Relaxed structures: Fm-3m Cu(111) on P3112 V6C5(0001)

4 cells of Cu(111) on 1 of V6C5(0001), with [1-10] along [11-20]; the film is strained by +0.5% and +0.5% in the plane and −0.3% along its normal. The learned potential PET-MAD placed the film on the substrate, for up to three pairs of terminations. DFT then relaxed up to 6 Å on each side of the interface, with the rest of the substrate held and the rest of the film rigid, and the same atoms of each slab alone.

The interface (C15Cu24V18), relaxed in r2SCAN+rVV10:
57
Lattice="5.0746 0 0 -2.5373 4.3947 0 0 0 38.4" pbc="T T F"
C 1.678 1.011 6.516
V 3.241 0.992 7.615
V -1.624 4.042 7.613
V 0.9 2.354 7.716
C -0.002 0.986 8.724
C 2.537 2.451 8.724
C 0 3.914 8.713
V -0.956 2.45 9.875
V 1.745 4.01 9.875
V 1.753 0.875 9.961
C 3.393 0.968 11.114
C -1.685 3.898 11.114
V -0.07 0.863 12.332
V 2.672 2.443 12.32
V -0.061 4.011 12.405
C 1.692 0.977 13.498
C -0.824 2.454 13.498
C 1.673 3.896 13.498
V 0.906 2.336 14.591
V 3.452 1.092 14.676
V -1.825 3.903 14.664
C 0.002 0.99 15.879
C 2.532 2.45 15.88
V 1.622 1.092 17.102
V -0.91 2.342 17.14
V 1.817 3.91 17.083
C 3.377 0.977 18.273
C 0.826 2.46 18.263
C -1.695 3.905 18.277
V 0.063 3.942 19.302
V -0.028 0.899 19.395
V 2.452 2.499 19.397
C 1.678 3.9 20.577
Cu 1.65 0.937 21.638
Cu 0.371 3.034 21.742
Cu 4.092 1.004 21.805
Cu 3.009 3.189 21.822
Cu 2.878 0.19 23.812
Cu 0.37 0.251 23.825
Cu -0.892 2.411 23.847
Cu 1.663 2.401 23.81
Cu 0.366 1.693 25.883
Cu 2.899 1.679 25.876
Cu -0.917 3.887 25.881
Cu 1.627 3.883 25.86
Cu 1.613 0.964 27.92
Cu 4.151 0.964 27.92
Cu 0.345 3.161 27.92
Cu 2.882 3.161 27.92
Cu 0.339 0.224 29.945
Cu 2.877 0.224 29.945
Cu -0.929 2.421 29.945
Cu 1.608 2.421 29.945
Cu 0.34 1.689 31.965
Cu 2.878 1.689 31.965
Cu -0.928 3.886 31.965
Cu 1.609 3.886 31.965

The strained slab of Fm-3m Cu(111) alone (Cu24), relaxed in r2SCAN+rVV10:
24
Lattice="5.0746 0 0 -2.5373 4.3947 0 0 0 24" pbc="T T F"
Cu 1.657 0.951 6.912
Cu 4.194 0.951 6.912
Cu 0.388 3.149 6.912
Cu 2.925 3.149 6.912
Cu 0.388 0.218 8.933
Cu 2.925 0.218 8.933
Cu -0.881 2.416 8.933
Cu 1.656 2.416 8.933
Cu 0.37 1.693 10.973
Cu 2.907 1.693 10.973
Cu -0.899 3.891 10.973
Cu 1.638 3.891 10.973
Cu 1.63 0.966 13.011
Cu 4.168 0.966 13.011
Cu 0.362 3.163 13.011
Cu 2.899 3.163 13.011
Cu 0.357 0.226 15.037
Cu 2.894 0.226 15.037
Cu -0.912 2.423 15.037
Cu 1.625 2.423 15.037
Cu 0.357 1.691 17.056
Cu 2.895 1.691 17.056
Cu -0.911 3.889 17.056
Cu 1.626 3.889 17.056
